Relaxed structures from a DFT study of interstitial O near the interface of orthorhombic HfO2(100) on amorphous SiO2

They can include metastable forms and reference structures, such as a clean host or a free molecule. Learned potentials proposed many of the starting structures, and made any amorphous part.

A periodic cell (Hf50O175Si37, charge -1, net moment 1 μB), relaxed in HSE06:
262
Lattice="11.2608 0 0 0.0512 11.2991 0 0 0 25.829" pbc="T T T"
O 11.162 10.265 0.021
O 6.736 1.103 0.208
O 2.899 6.028 0.164
O 4.971 7.64 0.206
O 9.193 1.974 0.301
O 0.364 6.789 0.332
O 7.262 8.853 0.257
O 2.444 10.928 0.394
O 4.846 4.141 0.476
Hf 2.419 1.855 0.944
Hf 1.117 4.974 0.945
Hf 9.109 4.101 0.957
Hf 3.569 9.309 1.06
Hf 11.267 8.619 1.172
Hf 6.83 10.705 1.237
Hf 4.645 5.885 1.29
Hf 10.378 0.692 1.375
Hf 5.927 2.808 1.373
Hf 8.225 7.391 1.395
O 8.773 10.723 1.749
O 4.239 1.615 1.788
O 10.915 3.688 1.843
O 6.578 6.205 1.888
O 1.871 8.448 1.883
O 0.944 1.125 2.43
O 2.054 3.416 2.442
O 5.334 10.081 2.386
O 7.702 3.352 2.485
O 9.916 7.93 2.543
O 8.882 5.619 2.588
O 4.173 7.91 2.633
O 6.48 1.038 2.746
O 3.245 5.596 2.668
O 11.01 10.223 2.653
O 0.748 6.132 2.951
O 7.504 8.655 2.987
O 3.03 10.706 3.021
O 9.783 1.641 3.12
O 5.323 4.018 3.064
Hf 4.605 0.531 3.582
Hf 0.29 2.853 3.601
Hf 7.063 5.116 3.646
Hf 2.436 7.322 3.594
Hf 9.264 9.689 3.686
Hf 5.657 8.581 3.945
Hf 1.265 10.865 3.946
Hf 7.939 1.835 4.024
Hf 3.449 4.08 4.009
Hf 10.291 6.302 4.004
O 3.516 1.986 4.469
O 10.329 4.245 4.523
O 5.825 6.528 4.486
O 1.266 8.772 4.494
O 8.097 11.075 4.534
O 0.538 1.304 5.012
O 9.556 8.101 5.039
O 5.075 10.34 5.007
O 7.295 3.588 5.084
O 2.763 5.831 5.113
O 1.698 3.556 5.218
O 8.463 5.832 5.206
O 3.948 8.078 5.234
O 10.696 10.364 5.24
O 6.19 1.32 5.327
O 4.673 4.275 5.734
O 0.194 6.534 5.728
O 6.942 8.813 5.68
O 2.476 11.066 5.708
O 9.156 2.05 5.762
Hf 0.096 8.621 6.239
Hf 2.322 1.808 6.254
Hf 9.095 4.097 6.278
Hf 4.578 6.347 6.255
Hf 6.85 10.87 6.259
Hf 10.346 0.649 6.589
Hf 1.383 5.135 6.641
Hf 8.109 7.423 6.574
Hf 3.657 9.664 6.587
Hf 5.861 2.895 6.654
O 6.42 6.232 7.111
O 1.934 8.546 7.126
O 4.134 1.762 7.187
O 10.921 3.984 7.169
O 8.662 10.816 7.168
O 0.848 1.159 7.574
O 9.884 7.957 7.625
O 5.412 10.229 7.632
O 7.636 3.451 7.717
O 3.166 5.666 7.68
O 8.77 5.691 7.817
O 4.285 7.969 7.836
O 11.02 10.196 7.793
O 2.007 3.401 7.915
O 6.521 1.18 7.957
O 0.791 6.262 8.339
O 7.524 8.557 8.325
O 9.765 1.759 8.421
O 5.265 3.966 8.423
O 3.091 10.802 8.359
Hf 4.743 0.661 8.927
Hf 0.206 2.892 8.919
Hf 6.945 5.221 8.887
Hf 2.52 7.422 8.851
Hf 9.218 9.722 8.851
Hf 1.243 10.802 9.123
Hf 10.195 6.418 9.16
Hf 7.924 1.941 9.328
Hf 3.437 4.045 9.326
Hf 5.702 8.694 9.267
O 1.232 8.751 9.643
O 5.701 6.601 9.676
O 10.301 4.352 9.815
O 3.545 1.975 9.974
O 8.272 11.238 9.952
O 0.664 1.239 10.078
O 2.745 5.837 10.237
O 9.586 8.159 10.212
O 5.168 10.455 10.224
O 10.693 10.362 10.33
O 7.297 3.724 10.391
O 8.404 5.973 10.371
O 3.894 8.191 10.512
O 6.186 1.474 10.597
O 1.624 3.551 10.604
O 6.993 8.942 10.945
O 4.658 4.315 11.036
O 11.285 6.562 10.999
O 9.13 2.222 11.136
O 2.28 10.833 11.094
Hf 4.467 6.403 11.415
Hf 0.146 8.656 11.412
Hf 2.187 1.57 11.482
Hf 9.032 4.281 11.468
Hf 9.957 0.425 11.647
Hf 6.729 10.948 11.638
Hf 1.252 5.272 11.829
Hf 8.225 7.554 11.813
Hf 5.914 3.063 12.078
O 6.386 6.351 12.137
O 1.838 8.232 12.273
Hf 3.36 9.492 12.275
O 10.836 3.998 12.493
O 0.304 1.495 12.574
O 8.453 11.069 12.569
O 3.028 5.809 12.804
O 3.482 1.016 12.927
O 9.889 8.177 12.856
O 10.974 10.306 12.903
O 8.785 5.805 12.953
O 5.187 10.375 13.042
O 6.097 1.282 13.094
O 4.632 7.729 13.142
O 1.905 3.287 13.245
O 7.48 3.807 13.196
Si 0.294 2.875 13.389
Si 6.112 7.214 13.548
O 7.297 8.257 13.522
O 4.549 3.426 13.552
Si 4.799 0.529 13.744
O 0.826 5.852 13.752
Si 10.334 9.272 13.992
Si 7.833 5.152 14.116
O 2.746 9.86 14.15
Si 2.303 6.125 14.292
Si 3.18 3.514 14.356
O 6.498 6 14.593
O 10.972 2.662 14.829
O 0.347 8.717 14.797
O 2.912 4.89 15.147
O 9.207 9.601 15.102
O 2.572 7.439 15.164
Si 1.917 8.925 15.151
O 4.773 0.688 15.369
O 2.864 2.352 15.439
O 8.729 4.985 15.444
O 0.379 0.297 15.949
Si 11.009 1.758 16.168
Si 4.104 1.835 16.334
O 9.493 7.356 16.423
O 5.043 3.163 16.501
O 9.469 1.552 16.597
Si 9.209 8.948 16.602
Si 9.409 5.771 16.701
O 1.84 9.535 16.667
O 10.807 5.032 17.061
Si 0.598 10.466 17.124
O 0.55 2.633 17.259
O 7.473 3.075 17.282
O 7.795 9.188 17.403
O 10.465 9.649 17.36
Si 6.019 3.588 17.721
O 3.669 1.394 17.832
Si 8.659 2.165 17.855
Si 11.061 3.797 18.096
O 6.07 5.164 18.118
O 8.599 5.552 18.058
O 0.911 11.296 18.478
O 8.035 0.977 18.721
O 9.705 3.103 18.666
Si 7.075 8.934 18.868
O 5.539 2.743 19.005
Si 7.318 5.827 18.963
O 5.449 8.993 19.124
O 7.352 7.4 19.23
Si 4.248 1.826 19.307
O 0.699 4.228 19.338
O 1.182 6.797 19.637
O 7.725 9.976 19.909
Si 0.337 10.89 19.938
Si 8.42 0.114 20.04
O 0.586 9.312 19.993
O 10.046 11.164 20.014
O 4.683 0.49 20.064
O 3.075 8.508 20.271
O 3.303 2.642 20.356
O 7.452 5.119 20.385
Si 1.183 5.35 20.359
Si 1.522 8.132 20.488
Si 4.66 8.662 20.525
O 2.69 5.083 20.849
O 1.01 0.392 21.119
O 5.131 4.268 21.232
O 8.077 0.922 21.339
O 5.232 7.354 21.298
Si 3.599 3.879 21.399
Si 4.695 0.094 21.642
O 4.898 9.801 21.634
Si 6.646 4.57 21.67
O 0.249 5.42 21.684
O 1.056 7.877 22.022
O 7.421 3.241 22.086
O 3.302 0.483 22.323
O 5.89 0.785 22.414
Si 1.726 0.654 22.527
Si 7.274 1.669 22.573
O 6.528 5.72 22.821
Si 0.479 6.573 22.806
Si 5.504 6.977 22.856
O 3.338 3.681 22.989
O 1.393 2.124 23.118
O 4.119 6.677 23.623
O 10.384 6.736 23.661
O 6.2 8.191 23.708
O 1.293 10.88 23.653
O 8.387 1.32 23.779
O 1.648 6.229 23.845
O 6.33 2.396 24.006
Si 2.505 2.843 24.098
Si 2.865 6.957 24.639
O 3.289 1.727 24.936
Si 7.772 2.014 25.116
O 2.697 8.483 25.136
Si 5.897 8.672 25.204
Si 1.154 11.1 25.228
Si 10.178 6.441 25.258
O 1.892 3.588 25.466
O 10.672 4.799 25.521
O 5.22 10.093 25.593
O 0.594 1.266 25.741
O 7.435 3.516 25.749
O 8.643 5.904 25.815
O 9.674 7.996 25.826

A periodic cell (Hf50O175Si37, charge -2), relaxed in HSE06:
262
Lattice="11.2608 0 0 0.0512 11.2991 0 0 0 25.829" pbc="T T T"
O 9.678 7.963 -0.001
O 11.198 10.241 0.032
O 6.436 1.205 0.12
O 2.909 6.045 0.127
O 4.995 7.649 0.214
O 0.373 6.772 0.313
O 7.282 8.882 0.317
O 2.491 10.926 0.392
O 9.36 2.045 0.494
O 4.777 4.117 0.54
Hf 2.436 1.872 0.944
Hf 9.122 3.965 0.878
Hf 1.111 4.974 0.942
Hf 3.605 9.301 1.028
Hf 6.815 10.814 1.145
Hf 11.278 8.594 1.177
Hf 4.632 5.893 1.283
Hf 10.385 0.685 1.371
Hf 8.234 7.353 1.402
Hf 5.926 2.84 1.458
O 4.222 1.635 1.847
O 8.74 10.738 1.758
O 10.902 3.852 1.939
O 6.561 6.181 1.881
O 1.902 8.459 1.859
O 5.388 10.114 2.341
O 0.956 1.143 2.442
O 2.052 3.435 2.444
O 7.723 3.38 2.498
O 9.921 7.935 2.538
O 8.856 5.667 2.643
O 4.197 7.936 2.633
O 6.507 1.07 2.721
O 3.25 5.619 2.674
O 11.021 10.195 2.676
O 0.767 6.209 2.973
O 7.53 8.579 3.046
O 5.329 4.026 3.13
O 3.051 10.709 3.055
O 9.82 1.643 3.181
Hf 4.614 0.543 3.586
Hf 0.286 2.87 3.605
Hf 2.45 7.355 3.594
Hf 7.081 5.142 3.66
Hf 9.253 9.688 3.671
Hf 5.683 8.593 3.936
Hf 1.267 10.883 3.947
Hf 7.971 1.848 4.024
Hf 3.446 4.095 4.015
Hf 10.293 6.312 3.999
O 3.523 1.998 4.49
O 5.831 6.548 4.504
O 1.288 8.793 4.51
O 8.096 11.084 4.537
O 10.34 4.263 4.565
O 0.552 1.317 5.036
O 9.57 8.111 5.045
O 5.094 10.346 5.002
O 7.31 3.6 5.095
O 2.768 5.85 5.118
O 1.7 3.573 5.228
O 8.466 5.845 5.242
O 3.957 8.094 5.241
O 10.698 10.378 5.247
O 6.192 1.335 5.321
O 0.196 6.553 5.75
O 6.949 8.83 5.703
O 2.483 11.08 5.724
O 9.156 2.061 5.788
O 4.669 4.292 5.756
Hf 0.101 8.635 6.235
Hf 2.327 1.823 6.258
Hf 9.102 4.113 6.29
Hf 4.583 6.364 6.255
Hf 6.858 10.885 6.255
Hf 10.358 0.659 6.588
Hf 5.868 2.909 6.649
Hf 1.384 5.154 6.642
Hf 8.117 7.439 6.578
Hf 3.664 9.676 6.582
O 6.422 6.253 7.128
O 1.938 8.562 7.139
O 4.142 1.775 7.194
O 10.928 4.002 7.19
O 8.665 10.83 7.178
O 0.852 1.173 7.588
O 9.887 7.975 7.637
O 5.413 10.248 7.631
O 7.635 3.469 7.731
O 3.166 5.685 7.69
O 8.771 5.706 7.836
O 4.288 7.987 7.848
O 11.025 10.209 7.801
O 2.014 3.414 7.922
O 6.528 1.195 7.962
O 7.528 8.574 8.345
O 9.768 1.775 8.438
O 5.267 3.983 8.43
O 0.794 6.276 8.355
O 3.096 10.816 8.37
Hf 4.745 0.678 8.923
Hf 0.21 2.909 8.924
Hf 6.944 5.238 8.89
Hf 2.52 7.439 8.854
Hf 9.222 9.739 8.853
Hf 1.247 10.816 9.124
Hf 10.197 6.435 9.166
Hf 7.927 1.958 9.329
Hf 3.439 4.068 9.323
Hf 5.705 8.711 9.268
O 5.699 6.62 9.69
O 1.232 8.766 9.655
O 10.299 4.367 9.824
O 3.55 1.994 9.976
O 8.277 11.254 9.967
O 0.67 1.251 10.081
O 2.747 5.855 10.247
O 9.585 8.176 10.223
O 5.179 10.473 10.22
O 10.694 10.379 10.337
O 7.295 3.74 10.399
O 8.401 5.991 10.381
O 3.894 8.211 10.53
O 6.188 1.489 10.606
O 1.622 3.57 10.605
O 4.658 4.334 11.04
O 11.282 6.579 11.009
O 6.989 8.957 10.962
O 9.129 2.239 11.147
O 2.283 10.846 11.104
Hf 4.469 6.42 11.423
Hf 0.14 8.672 11.417
Hf 2.187 1.59 11.475
Hf 9.029 4.299 11.471
Hf 6.726 10.964 11.642
Hf 9.949 0.44 11.651
Hf 1.252 5.291 11.835
Hf 8.222 7.569 11.82
Hf 5.913 3.077 12.075
O 6.385 6.362 12.149
O 1.827 8.246 12.289
Hf 3.347 9.502 12.283
O 10.833 4.021 12.492
O 0.307 1.513 12.569
O 8.447 11.089 12.581
O 3.022 5.836 12.812
O 3.476 1.047 12.925
O 9.887 8.187 12.864
O 10.964 10.321 12.912
O 8.782 5.818 12.962
O 5.172 10.39 13.037
O 6.084 1.298 13.107
O 1.893 3.327 13.239
O 7.477 3.817 13.198
O 4.631 7.737 13.162
Si 0.286 2.893 13.382
O 4.552 3.466 13.547
O 7.295 8.268 13.534
Si 6.113 7.223 13.561
Si 4.782 0.54 13.742
O 0.821 5.879 13.76
Si 10.327 9.284 14
Si 7.833 5.157 14.121
O 2.734 9.881 14.162
Si 3.177 3.559 14.337
Si 2.296 6.162 14.301
O 6.503 6.009 14.606
O 10.926 2.665 14.805
O 0.337 8.736 14.814
O 2.916 4.925 15.148
O 9.189 9.596 15.101
O 2.557 7.471 15.186
Si 1.903 8.961 15.176
O 4.723 0.672 15.366
O 2.852 2.387 15.396
O 8.733 4.971 15.443
O 0.361 0.308 15.92
Si 10.998 1.772 16.152
Si 4.051 1.832 16.315
O 5.064 3.091 16.528
O 9.416 7.353 16.474
O 9.478 1.546 16.631
Si 9.172 8.959 16.608
Si 9.379 5.757 16.72
O 1.814 9.586 16.689
O 10.801 5.066 17.089
Si 0.551 10.504 17.128
O 0.564 2.675 17.198
O 7.466 2.924 17.429
O 7.766 9.269 17.392
O 10.444 9.644 17.352
O 3.491 1.428 17.773
Si 5.999 3.431 17.808
Si 8.726 2.094 17.956
O 8.545 5.435 18.036
Si 11.089 3.806 18.088
O 6.029 5.005 18.211
O 0.697 0.11 18.462
O 9.766 3.09 18.697
Si 7.058 8.922 18.847
O 8.261 0.871 18.86
O 5.468 2.509 19.019
Si 7.282 5.772 18.951
O 7.319 7.361 19.025
O 5.444 8.963 19.157
Si 4.074 1.73 19.277
O 0.757 4.199 19.319
O 1.179 6.761 19.607
O 0.98 9.367 19.821
O 4.232 0.28 19.927
O 7.711 9.891 19.951
Si 0.407 10.851 19.95
O 10.108 10.768 20.189
Si 8.58 11.252 20.177
Si 1.22 5.322 20.348
O 3.265 2.623 20.376
O 7.447 5.253 20.436
O 3.196 8.206 20.4
Si 1.601 8.066 20.465
Si 4.744 8.573 20.59
O 2.734 5.081 20.823
O 1.038 0.406 21.12
O 5.16 4.228 21.192
Si 3.627 3.866 21.395
O 5.458 7.334 21.351
Si 4.595 0.049 21.503
O 8.272 0.752 21.498
Si 6.686 4.493 21.648
O 7.56 3.157 21.738
O 0.288 5.398 21.674
O 4.871 9.768 21.657
O 5.896 0.862 21.812
O 0.927 7.912 21.936
O 3.326 0.466 22.388
Si 7.204 1.686 22.412
Si 1.743 0.649 22.546
Si 0.466 6.588 22.772
O 6.562 5.569 22.883
Si 5.622 6.89 22.904
O 3.319 3.715 22.981
O 1.411 2.118 23.133
O 6.056 2.521 23.56
O 4.188 6.677 23.618
O 10.387 6.703 23.654
O 1.297 10.869 23.66
O 8.098 1.381 23.837
O 1.689 6.314 23.767
O 6.339 8.082 23.772
Si 2.524 2.855 24.098
Si 2.909 6.973 24.603
Si 7.04 2.183 24.755
O 3.314 1.753 24.951
O 2.749 8.499 25.104
Si 5.96 8.651 25.22
Si 1.186 11.084 25.24
Si 10.171 6.405 25.254
O 1.894 3.6 25.464
O 10.69 4.767 25.495
O 5.257 10.079 25.522
O 0.639 1.248 25.748
O 7.308 3.467 25.731
O 8.644 5.864 25.811

A periodic cell (Hf50O175Si37, charge +1, net moment 1 μB), relaxed in HSE06:
262
Lattice="11.2608 0 0 0.0512 11.2991 0 0 0 25.829" pbc="T T T"
O 9.659 7.987 0.032
O 11.176 10.234 0.045
O 6.718 1.101 0.169
O 2.902 6.023 0.174
O 4.975 7.646 0.238
O 9.28 1.93 0.324
O 0.353 6.774 0.348
O 7.263 8.868 0.292
O 4.881 4.158 0.433
O 2.447 10.915 0.42
Hf 1.114 4.959 0.934
Hf 2.409 1.834 0.967
Hf 9.091 4.131 0.961
Hf 3.567 9.293 1.075
Hf 11.26 8.588 1.203
Hf 4.637 5.88 1.306
Hf 6.81 10.704 1.268
Hf 10.433 0.621 1.437
Hf 5.89 2.809 1.365
Hf 8.207 7.395 1.416
O 4.23 1.628 1.818
O 8.761 10.727 1.772
O 10.882 3.721 1.854
O 6.57 6.202 1.895
O 1.867 8.448 1.899
O 7.676 3.345 2.434
O 2.023 3.407 2.442
O 5.322 10.081 2.42
O 0.943 1.109 2.463
O 8.868 5.606 2.589
O 4.163 7.897 2.65
O 9.892 7.926 2.571
O 6.474 1.035 2.736
O 3.215 5.587 2.665
O 11.001 10.207 2.681
O 5.295 4.03 3.039
O 0.728 6.144 2.961
O 7.483 8.653 3.009
O 9.775 1.641 3.123
O 3.025 10.712 3.058
Hf 4.6 0.536 3.611
Hf 0.263 2.857 3.609
Hf 7.038 5.116 3.645
Hf 2.417 7.317 3.603
Hf 9.237 9.683 3.708
Hf 7.927 1.828 4.016
Hf 3.42 4.077 4.009
Hf 10.274 6.298 4.012
Hf 5.633 8.579 3.966
Hf 1.265 10.853 3.982
O 3.494 1.986 4.49
O 10.309 4.242 4.533
O 5.807 6.525 4.49
O 1.249 8.769 4.513
O 8.068 11.077 4.548
O 0.514 1.305 5.031
O 5.046 10.34 5.047
O 7.275 3.575 5.059
O 2.739 5.824 5.112
O 9.529 8.098 5.056
O 1.67 3.556 5.218
O 8.436 5.827 5.208
O 3.922 8.075 5.247
O 6.15 1.317 5.313
O 10.668 10.362 5.254
O 4.653 4.272 5.723
O 0.168 6.537 5.735
O 6.915 8.819 5.701
O 2.448 11.066 5.738
O 9.129 2.045 5.764
Hf 0.062 8.62 6.248
Hf 2.294 1.812 6.264
Hf 9.067 4.094 6.275
Hf 4.552 6.341 6.254
Hf 6.82 10.877 6.268
Hf 10.322 0.65 6.593
Hf 5.829 2.891 6.646
Hf 1.349 5.132 6.633
Hf 8.083 7.417 6.576
Hf 3.635 9.661 6.606
O 6.397 6.229 7.106
O 1.897 8.561 7.145
O 4.102 1.765 7.219
O 10.887 3.986 7.18
O 8.631 10.823 7.176
O 0.821 1.159 7.597
O 9.85 7.958 7.639
O 7.6 3.453 7.702
O 3.13 5.664 7.669
O 5.396 10.228 7.693
O 8.749 5.688 7.826
O 4.251 7.968 7.838
O 10.985 10.192 7.805
O 6.484 1.179 7.946
O 1.972 3.4 7.913
O 0.753 6.27 8.334
O 7.49 8.546 8.338
O 9.734 1.771 8.426
O 5.236 3.979 8.41
O 3.065 10.805 8.366
Hf 2.47 7.42 8.833
Hf 9.174 9.724 8.844
Hf 4.708 0.657 8.944
Hf 0.172 2.904 8.925
Hf 6.915 5.228 8.875
Hf 1.21 10.827 9.116
Hf 10.169 6.427 9.17
Hf 7.891 1.942 9.304
Hf 3.409 4.048 9.301
Hf 5.669 8.696 9.265
O 5.663 6.622 9.654
O 1.222 8.766 9.694
O 10.31 4.384 9.86
O 8.215 11.235 9.943
O 3.525 1.984 9.992
O 0.598 1.252 10.107
O 2.708 5.829 10.211
O 9.566 8.168 10.226
O 5.019 10.439 10.348
O 10.647 10.375 10.328
O 7.265 3.72 10.366
O 8.379 5.975 10.373
O 3.821 8.193 10.489
O 6.149 1.452 10.566
O 1.598 3.535 10.596
O 6.955 8.97 10.933
O 4.629 4.334 11.012
O 0.069 6.632 11.009
O 2.242 10.877 11.033
O 9.086 2.229 11.131
Hf 4.425 6.404 11.387
Hf 0.076 8.716 11.404
Hf 2.15 1.587 11.486
Hf 8.983 4.283 11.481
Hf 9.961 0.467 11.645
Hf 6.751 10.964 11.641
Hf 1.204 5.243 11.797
Hf 8.176 7.561 11.804
Hf 5.862 3.049 12.015
O 6.342 6.404 12.098
Hf 3.526 9.63 12.075
O 1.889 8.41 12.354
O 10.791 3.988 12.512
O 0.27 1.5 12.611
O 8.462 11.083 12.569
O 2.978 5.832 12.755
O 9.827 8.203 12.838
O 3.474 0.901 12.896
O 10.963 10.302 12.891
O 8.705 5.816 12.957
O 6.096 1.285 13.066
O 7.378 3.831 13.137
O 4.576 7.799 13.051
O 5.219 10.363 13.107
O 1.893 3.26 13.238
Si 0.273 2.887 13.419
O 4.503 3.365 13.505
Si 6.036 7.279 13.504
O 7.253 8.282 13.513
Si 4.818 0.542 13.75
O 0.795 5.849 13.708
O 2.541 9.777 13.919
Si 10.26 9.298 13.976
Si 7.664 5.183 14.06
Si 3.165 3.498 14.348
Si 2.27 6.106 14.256
O 6.322 6.028 14.523
O 0.242 8.659 14.778
O 11.039 2.709 14.89
O 2.91 4.89 15.105
O 2.54 7.428 15.112
Si 1.815 8.866 15.068
O 9.156 9.706 15.075
O 4.775 0.698 15.369
O 8.462 5.01 15.434
O 2.893 2.367 15.469
O 0.428 0.333 15.942
Si 11.088 1.798 16.22
O 9.28 7.429 16.334
Si 4.147 1.859 16.354
O 10.741 5.115 16.42
O 5.131 3.155 16.505
O 1.84 9.547 16.544
O 9.556 1.571 16.65
Si 9.269 5.84 16.564
Si 9.145 9.029 16.567
Si 0.609 10.464 17.078
O 0.637 2.619 17.349
O 7.567 3.067 17.344
O 10.463 9.655 17.299
O 7.764 9.294 17.406
Si 6.102 3.581 17.733
O 0.104 5.196 17.708
O 3.716 1.43 17.857
Si 8.757 2.171 17.909
O 8.743 5.534 18.044
O 6.188 5.156 18.119
Si 11.26 3.687 18.377
O 0.961 11.241 18.453
O 8.131 0.955 18.744
O 9.803 3.081 18.761
Si 7.102 8.926 18.868
O 5.608 2.753 19.023
Si 7.445 5.806 18.954
O 7.424 7.387 19.167
O 5.492 8.997 19.168
Si 4.308 1.854 19.328
O 0.852 3.976 19.693
O 1.336 6.702 19.742
O 0.669 9.23 19.931
O 7.797 9.925 19.93
Si 0.431 10.809 19.923
Si 8.521 0.033 20.005
O 10.138 11.095 20.04
O 4.743 0.514 20.089
O 3.389 2.661 20.406
O 7.561 5.106 20.398
O 3.143 8.569 20.409
Si 1.264 5.284 20.527
Si 1.602 8.09 20.536
Si 4.74 8.715 20.597
O 1.096 0.321 21.108
O 2.749 5.085 21.09
O 5.199 4.323 21.216
O 8.158 0.845 21.325
O 5.302 7.395 21.348
Si 3.699 3.865 21.48
Si 4.75 0.156 21.672
Si 6.7 4.619 21.677
O 5.093 9.88 21.668
O 0.238 5.438 21.768
O 1.058 7.911 22.057
O 7.361 3.251 22.205
O 3.347 0.423 22.37
Si 7.333 1.659 22.404
Si 1.769 0.622 22.533
O 5.836 1.06 22.454
O 6.59 5.747 22.842
Si 0.476 6.618 22.851
Si 5.544 6.988 22.896
O 1.473 2.111 23.109
O 3.519 3.587 23.07
O 4.153 6.669 23.65
O 10.377 6.786 23.692
O 1.293 10.877 23.667
O 8.11 1.408 23.803
O 6.227 8.202 23.752
O 1.654 6.249 23.873
Si 2.572 2.805 24.125
Si 2.886 6.957 24.651
O 3.33 1.693 24.99
O 2.719 8.484 25.149
Si 5.901 8.679 25.239
Si 1.164 11.073 25.244
Si 7.915 1.94 25.28
Si 10.162 6.444 25.271
O 1.91 3.562 25.469
O 10.653 4.795 25.512
O 7.426 3.438 25.633
O 5.223 10.102 25.626
O 0.597 1.237 25.764
O 8.62 5.901 25.823
